Relaxed structures from a DFT study of these cases:
- an inhibitor layer of aniline (bound by aniline + Cl* → C6H6N* + HCl) on α-cristobalite SiO2(101) with 4.9 Cl per nm²
- a full inhibitor layer of aniline (bound by aniline + Cl* → C6H6N* + HCl) on α-cristobalite SiO2(101) with 4.9 Cl per nm²

They can include metastable forms and reference structures, such as a clean host or a free molecule. Learned potentials proposed many of the starting structures, and made any amorphous part.

A slab (C42ClH50N7O56Si32), relaxed in r2SCAN+rVV10 with the first 40 atoms held:
188
Lattice="12.8567 0 0 -2.0524 12.6918 0 0 0 27.5" pbc="T T F"
H 7.08 2.814 6
H 3.353 5.987 6
H -0.375 9.16 6
H 8.755 12.333 6
H 1.73 0.184 6.474
H 10.859 3.357 6.474
H 7.132 6.53 6.474
H 3.405 9.703 6.474
O 5.86 1.102 7.332
O 2.133 4.275 7.332
O 11.262 7.448 7.332
O 7.535 10.621 7.332
Si 6.589 2.542 7.355
Si 2.862 5.715 7.355
Si -0.866 8.888 7.355
Si 8.264 12.061 7.355
Si 2.254 0.295 7.843
O 9.267 0.518 7.773
Si 11.383 3.467 7.843
O 5.539 3.691 7.773
Si 7.656 6.64 7.843
O 1.812 6.864 7.773
Si 3.929 9.813 7.843
O 10.941 10.037 7.773
O 0 2.816 7.898
O 9.129 5.989 7.898
O 5.402 9.162 7.898
O 1.675 12.335 7.898
Si 5.232 0.017 8.345
O 2.383 1.84 8.29
Si 1.505 3.19 8.345
O 11.512 5.013 8.29
Si 10.634 6.363 8.345
O 7.785 8.186 8.29
Si 6.907 9.536 8.345
O 4.058 11.358 8.29
O 7.806 2.577 8.414
O 4.078 5.75 8.414
O 0.351 8.923 8.414
O 9.481 12.096 8.414
Si 9.105 1.72 8.844
Si 1.651 8.065 8.843
Si 10.779 11.241 8.839
O 10.406 2.676 8.865
Si 5.378 4.893 8.851
O 6.681 5.849 8.863
O 2.95 9.024 8.864
O -0.773 12.192 8.866
O 5.263 0.638 9.829
O 1.524 3.815 9.833
O 10.666 6.974 9.844
O 6.912 10.178 9.831
O 8.91 1.118 10.326
O 1.461 7.468 10.328
O 10.577 10.643 10.322
O 5.198 4.324 10.351
Si 4.684 0.425 11.315
O 0.133 2.183 11.348
Si 0.956 3.576 11.323
O 9.266 5.336 11.346
Si 10.088 6.728 11.33
O 5.55 8.497 11.295
Si 6.341 9.91 11.317
O 1.851 11.696 11.369
O 3.68 1.629 11.661
O -0.027 4.785 11.733
O 9.098 7.936 11.731
Si 9.515 1.287 11.815
Si 2.056 7.648 11.819
Si -1.688 10.834 11.808
O 5.33 11.083 11.777
O 10.975 0.614 11.927
Si 5.774 4.486 11.855
O 3.514 6.972 11.948
O -0.223 10.15 11.913
O 7.233 3.807 11.986
O 9.643 2.849 12.219
O 2.213 9.222 12.185
O -1.525 12.392 12.208
O 5.916 6.046 12.28
Si 1.288 10.532 12.322
O 5.894 0.449 12.376
Si 12.482 1.035 12.369
O 2.162 3.568 12.389
Si 8.761 4.195 12.379
O 11.271 6.716 12.429
Si 5.029 7.395 12.366
O 7.556 9.912 12.379
O 8.518 0.532 12.834
Si 3.485 2.746 12.831
O 1.029 6.952 12.842
Si 8.886 9.113 12.828
O 10.171 10.096 12.833
Si 5.141 12.299 12.842
O 4.761 3.74 12.865
Si -0.231 5.937 12.86
N 5.16 8.133 13.902
H 4.789 9.081 13.923
N -0.239 1.664 13.951
H 12.406 2.654 14.034
N 8.949 4.825 13.957
H 8.853 5.832 14.05
H 2.255 5.193 14.237
H 11.316 8.422 14.347
Cl 1.33 11.145 14.27
N 3.204 2.054 14.352
N -0.434 5.344 14.445
N 8.621 8.548 14.415
N 4.774 11.797 14.429
H 2.244 1.75 14.473
H 8.913 2.152 14.508
H 7.432 11.384 14.495
H -1.637 11.776 14.538
H 6.399 5.849 14.667
H 7.648 8.533 14.7
H 3.805 11.969 14.671
H 5.803 2.729 14.804
H 11.468 5.338 14.785
C -0.145 1.056 15.217
C 9.109 4.194 15.201
C 5.296 7.622 15.206
C 1.879 5.172 15.251
C 10.885 8.391 15.339
C 9.093 2.803 15.353
C -1.825 12.411 15.39
C 3.925 1.961 15.546
C 0.506 5.256 15.493
C 5.985 6.435 15.477
C 9.497 8.465 15.506
C 6.959 11.461 15.468
C 5.585 11.692 15.565
C 5.258 2.366 15.668
H 3.827 4.968 16.103
H 4.242 9.28 16.074
H 12.193 2.873 16.237
H 9.309 6.066 16.241
C 2.768 5.045 16.31
C 9.306 4.987 16.336
H -0.07 8.19 16.295
C 4.778 8.36 16.276
C 12.482 1.837 16.354
C -1.141 8.264 16.445
H 8.79 11.195 16.531
H 2.241 1.138 16.591
C 9.284 2.236 16.605
C 7.725 11.351 16.62
H 9.272 1.159 16.698
C 3.267 1.468 16.679
C -1.67 11.887 16.669
C 0.055 5.227 16.816
C 6.133 6.003 16.79
C 8.968 8.414 16.801
H -1.375 10.85 16.777
C 5.001 11.808 16.83
C 5.874 2.344 16.913
H 7.893 8.462 16.938
H 3.939 12.017 16.909
H 6.9 2.676 16.993
H 6.653 5.073 16.979
H 11.85 5.303 17.012
C 12.633 1.305 17.624
C 9.468 4.409 17.588
C 2.316 5.001 17.622
C 4.951 7.93 17.581
C 9.468 3.028 17.733
C 11.187 8.216 17.731
C 5.628 6.745 17.849
C -1.893 12.671 17.794
C 3.899 1.438 17.911
C 0.952 5.096 17.866
C 9.808 8.295 17.898
C 7.143 11.455 17.879
C 5.205 1.894 18.044
C 5.775 11.686 17.974
H 3.022 4.888 18.435
H 9.603 5.057 18.448
H 4.548 8.527 18.39
H 12.456 1.944 18.481
H -1.015 8.11 18.587
H 9.603 2.57 18.705
H 3.35 1.072 18.772
H 7.755 11.367 18.769
H -1.769 12.253 18.785
H 0.574 5.067 18.883
H 5.756 6.4 18.868
H 9.374 8.258 18.891
H 5.302 11.789 18.944
H 5.704 1.885 19.006
